Relaxed structures: Fm-3m Au(111) on I41/amd TbPO4(110)

4 cells of Au(111) on 1 of TbPO4(110), with [1-10] along [1-1-1]; the film is strained by +3.9% and −3.4% in the plane and −0.3% along its normal. The learned potential PET-MAD placed the film on the substrate, for up to three pairs of terminations. DFT then relaxed up to 6 Å on each side of the interface, with the rest of the substrate held and the rest of the film rigid, and the same atoms of each slab alone.

The interface (20 Au, 32 O, 8 P and 8 Tb atoms), relaxed in r2SCAN+rVV10:
68
Lattice="5.7273 0 0 -2.5425 5.132 0 0 0 44.8" pbc="T T F"
O 4.514 1.258 7.131
O -1.316 3.864 7.121
P -1.271 2.564 7.924
Tb 0.318 5.13 8.127
O 3.178 2.287 8.814
O -0.001 2.847 8.826
O 1.241 0.349 9.628
O 1.938 4.786 9.633
Tb 1.592 2.566 10.444
P 5.726 0.001 10.473
O -0.206 1.265 11.321
O 3.392 3.867 11.318
O 2.653 1.263 12.028
O 0.532 3.868 12.029
P 2.864 0 12.884
Tb -1.271 2.566 12.884
O 4.091 0.363 13.736
O -0.906 4.769 13.736
O 0.365 2.203 14.466
O 2.82 2.929 14.466
Tb 0 0 15.318
P 1.592 2.566 15.318
O 1.812 1.305 16.169
O 1.372 3.827 16.169
O 4.676 1.305 16.899
O -1.491 3.827 16.899
Tb 2.864 0 17.751
P -1.271 2.566 17.751
O 3.228 2.203 18.603
O -0.044 2.929 18.603
O 1.228 0.363 19.332
O 1.957 4.769 19.332
P 0 0 20.184
Tb 1.592 2.566 20.184
O -0.221 1.264 21.035
O 3.406 3.868 21.034
O 2.633 1.259 21.789
O 0.552 3.873 21.79
P 2.863 0 22.648
Tb -1.272 2.566 22.615
O 4.098 0.376 23.495
O -0.915 4.757 23.493
O 0.335 2.186 24.202
O 2.847 2.948 24.199
P 1.592 2.566 25.044
Tb 5.726 0 25.073
O 1.81 1.281 25.846
O 1.376 3.849 25.849
Au 5.068 1.278 28.117
Au 3.803 3.863 28.119
Au 2.231 1.265 28.24
Au 0.908 3.821 28.24
Au 0.799 0.379 30.528
Au 3.67 0.385 30.537
Au -0.467 2.944 30.529
Au 2.405 2.951 30.533
Au 0.961 2.069 32.859
Au 3.825 2.069 32.859
Au -0.31 4.635 32.859
Au 2.554 4.635 32.859
Au -0.511 1.201 35.219
Au 2.353 1.201 35.219
Au -1.782 3.767 35.219
Au 1.081 3.767 35.219
Au 0.886 0.336 37.636
Au 3.749 0.336 37.636
Au -0.386 2.902 37.636
Au 2.478 2.902 37.636

The slab of I41/amd TbPO4(110) alone (32 O, 8 P and 8 Tb atoms), relaxed in r2SCAN+rVV10:
48
Lattice="5.7273 0 0 -2.5425 5.132 0 0 0 32" pbc="T T F"
O 4.514 1.258 6.599
O -1.316 3.864 6.589
P -1.271 2.564 7.391
Tb 0.318 5.13 7.595
O 3.178 2.287 8.282
O -0.001 2.847 8.294
O 1.241 0.349 9.096
O 1.938 4.786 9.101
P 5.726 0.001 9.941
Tb 1.592 2.566 9.912
O -0.206 1.265 10.789
O 3.392 3.867 10.786
O 2.653 1.263 11.496
O 0.532 3.868 11.497
P 2.864 0 12.352
Tb -1.271 2.566 12.352
O 4.091 0.363 13.204
O -0.906 4.769 13.204
O 0.365 2.203 13.934
O 2.82 2.929 13.934
Tb 0 0 14.786
P 1.592 2.566 14.786
O 1.812 1.305 15.637
O 1.372 3.827 15.637
O 4.676 1.305 16.367
O -1.491 3.827 16.367
Tb 2.864 0 17.219
P -1.271 2.566 17.219
O 3.228 2.203 18.071
O -0.044 2.929 18.071
O 1.228 0.363 18.8
O 1.957 4.769 18.8
P 0 0 19.652
Tb 1.592 2.566 19.652
O -0.217 1.263 20.508
O 3.402 3.869 20.508
O 2.651 1.264 21.231
O 0.534 3.868 21.232
P 2.864 0 22.079
Tb -1.271 2.566 22.103
O 4.107 0.347 22.924
O -0.924 4.786 22.923
O 0.318 2.287 23.734
O 2.866 2.847 23.733
Tb 0 0 24.454
P 1.592 2.567 24.627
O 1.654 1.266 25.427
O 1.533 3.866 25.429

The strained slab of Fm-3m Au(111) alone (20 Au atoms), relaxed in r2SCAN+rVV10:
20
Lattice="5.7273 0 0 -2.5425 5.132 0 0 0 23.04" pbc="T T F"
Au 2.177 1.302 6.846
Au 5.04 1.306 6.846
Au 0.904 3.868 6.846
Au 3.767 3.872 6.846
Au 0.77 0.398 9.2
Au 3.634 0.398 9.199
Au -0.501 2.964 9.201
Au 2.363 2.964 9.2
Au 0.93 2.074 11.524
Au 3.794 2.074 11.524
Au -0.341 4.64 11.524
Au 2.523 4.64 11.524
Au -0.541 1.206 13.884
Au 2.322 1.206 13.884
Au -1.813 3.772 13.884
Au 1.051 3.772 13.884
Au 0.855 0.341 16.301
Au 3.719 0.341 16.301
Au -0.416 2.907 16.301
Au 2.447 2.907 16.301
